Relaxed structures: Zr10MnSb5

One point defect at a time was put into Zr10MnSb5: Zr vacancy (15-fold site); Sb vacancy (next to 10 Zr). The perfect cell has 32 atoms. Its lattice was held, and the atoms relaxed.

Zr10MnSb5 (C2), spin-polarized, relaxed in r2SCAN:
{"group": "C2", "cell": {"a": 12.507, "b": 11.193, "c": 5.581, "beta": 116.5}, "sites": [["Mn", "2a", 0, 0, 0], ["Sb", "2b", 0, 0, 0.5], ["Sb", "4c", 0.1629, 0.3371, 0.413], ["Sb", "4c", 0.1629, 0.6629, 0.9129], ["Zr", "2a", 0, 0.5, 0], ["Zr", "2b", 0, 0.5, 0.5], ["Zr", "4c", 0.0775, 0.7829, 0.3202], ["Zr", "4c", 0.0775, 0.217, 0.835], ["Zr", "4c", 0.2171, 0.0775, 0.4597], ["Zr", "4c", 0.2171, 0.9225, 0.9745]]}

Zr10MnSb5 (C2), spin-polarized, relaxed in PBEsol:
{"group": "C2", "cell": {"a": 12.345, "b": 11.066, "c": 5.471, "beta": 116.31}, "sites": [["Mn", "2a", 0, 0.0001, 0], ["Sb", "2b", 0, 0.0001, 0.5], ["Sb", "4c", 0.1635, 0.6635, 0.9134], ["Sb", "4c", 0.1636, 0.3364, 0.4135], ["Zr", "2a", 0, 0.5, 0], ["Zr", "2b", 0, 0.4999, 0.5], ["Zr", "4c", 0.0766, 0.7859, 0.3172], ["Zr", "4c", 0.0767, 0.2142, 0.8359], ["Zr", "4c", 0.2141, 0.9233, 0.9733], ["Zr", "4c", 0.2142, 0.0766, 0.4548]]}

A neutral Zr vacancy (15-fold site) in Zr10MnSb5 (C2), 32-atom cell, spin-polarized, relaxed in r2SCAN:
31
Lattice="5.5965 5.5965 -2.7904 -5.5965 5.5965 2.7904 0 0 11.1617" pbc="T T T"
Zr 3.176 4.737 -1.422
Mn -0.009 0.012 0.007
Sb 1.843 3.808 1.31
Zr -0.841 2.459 1.378
Sb -1.844 7.43 1.391
Zr 0.848 8.788 1.361
Zr 3.125 6.472 1.467
Zr -0.012 5.632 2.778
Sb 0.041 0.077 2.855
Zr 3.139 4.672 4.128
Zr -3.164 6.486 4.137
Sb -1.805 3.782 4.183
Sb 1.854 7.39 4.211
Zr -0.85 8.748 4.231
Zr -0.004 5.632 5.603
Sb 5.58 5.582 5.557
Mn 0 11.155 5.577
Zr -0.818 2.428 6.871
Zr 0.858 8.716 6.938
Sb 1.855 3.789 7.024
Zr -3.124 4.652 7.002
Zr 3.176 6.467 7.018
Sb -1.893 7.387 6.973
Zr -0.002 5.603 8.36
Zr -3.163 6.465 9.72
Zr 0.837 2.43 9.79
Sb -1.841 3.78 9.778
Sb 1.837 7.416 9.762
Zr -0.857 8.746 9.805
Zr -0.025 5.629 11.154
Zr -3.179 4.726 12.615

A neutral Zr vacancy (15-fold site) in Zr10MnSb5 (C2), 32-atom cell, spin-polarized, relaxed in PBEsol:
31
Lattice="5.5331 5.5331 -2.7355 -5.5331 5.5331 2.7355 0 0 10.9419" pbc="T T T"
Zr 3.203 4.712 -1.405
Mn -0.004 0.021 0.026
Zr -0.82 2.388 1.306
Sb 1.822 3.752 1.269
Zr 0.829 8.759 1.335
Zr 3.117 6.396 1.433
Sb -1.826 7.361 1.352
Zr -0.009 5.573 2.719
Sb 0.062 0.141 2.878
Zr 3.182 4.653 4.013
Zr -3.164 6.399 4.048
Sb -1.783 3.729 4.095
Sb 1.849 7.321 4.126
Zr -0.828 8.718 4.176
Zr -0.016 5.576 5.493
Mn -0.112 10.849 5.511
Zr -0.759 2.293 6.647
Sb -1.908 7.309 6.85
Zr 0.83 8.682 6.791
Sb 1.841 3.74 6.87
Zr -3.129 4.624 6.893
Zr 3.167 6.387 6.882
Zr -0.001 5.526 8.185
Sb -0.006 11.047 8.212
Zr -3.178 6.361 9.525
Zr 0.827 2.386 9.574
Sb -1.823 3.728 9.587
Sb 1.816 7.34 9.577
Zr -0.844 8.674 9.627
Zr -0.03 5.568 10.934
Zr -3.153 4.676 12.385

A neutral Sb vacancy (next to 10 Zr) in Zr10MnSb5 (C2), 32-atom cell, spin-polarized, relaxed in r2SCAN:
31
Lattice="5.5965 5.5965 -2.7904 -5.5965 5.5965 2.7904 0 0 11.1617" pbc="T T T"
Zr 3.187 4.742 -1.438
Zr 0.002 5.59 0.038
Zr -0.845 2.415 1.292
Zr 1.01 8.84 1.34
Sb 1.848 3.808 1.4
Zr 3.225 6.569 1.431
Sb -1.748 7.451 1.429
Mn -5.555 5.591 2.782
Zr -0.204 5.36 2.885
Zr 3.165 4.733 4.135
Zr -3.139 6.472 4.126
Sb 1.753 7.372 4.101
Zr 0.831 2.462 4.25
Zr -0.868 8.792 4.224
Mn -0.012 0.034 5.584
Zr -0.144 5.487 5.552
Sb -5.571 5.62 5.576
Zr 0.864 8.747 6.913
Zr -0.888 2.425 6.969
Sb 1.834 3.773 6.974
Zr 3.16 6.47 7.01
Sb -1.861 7.435 6.978
Zr -3.19 4.723 7.074
Zr -0.003 5.611 8.326
Sb -0.005 11.184 8.369
Zr 0.906 2.435 9.789
Sb -1.803 3.783 9.759
Zr -3.155 6.474 9.751
Sb 1.848 7.423 9.819
Zr -0.851 8.758 9.822
Zr -3.155 4.744 12.561

A neutral Sb vacancy (next to 10 Zr) in Zr10MnSb5 (C2), 32-atom cell, spin-polarized, relaxed in PBEsol:
31
Lattice="5.5331 5.5331 -2.7355 -5.5331 5.5331 2.7355 0 0 10.9419" pbc="T T T"
Zr 3.191 4.694 -1.422
Zr 0.007 5.535 0.023
Zr -0.821 2.355 1.261
Zr 1.03 8.816 1.267
Sb 1.818 3.786 1.38
Zr 3.239 6.511 1.419
Sb -1.707 7.36 1.418
Sb 0.025 0.024 2.729
Mn -5.472 5.515 2.736
Zr -0.29 5.199 2.877
Zr 3.153 4.691 4.048
Zr -3.155 6.418 4.031
Sb 1.71 7.286 3.999
Zr 0.825 2.38 4.2
Zr -0.86 8.736 4.154
Mn -0.03 0.059 5.46
Zr -0.109 5.443 5.47
Zr -0.885 2.366 6.833
Sb -1.839 7.359 6.834
Zr 0.845 8.681 6.761
Sb 1.817 3.714 6.851
Zr -3.18 4.677 6.93
Zr 3.154 6.383 6.872
Zr -0.004 5.55 8.163
Sb -0.008 11.057 8.203
Zr 0.901 2.367 9.603
Sb -1.783 3.73 9.561
Zr -3.151 6.383 9.552
Sb 1.838 7.342 9.605
Zr -0.826 8.685 9.632
Zr -3.154 4.702 12.31
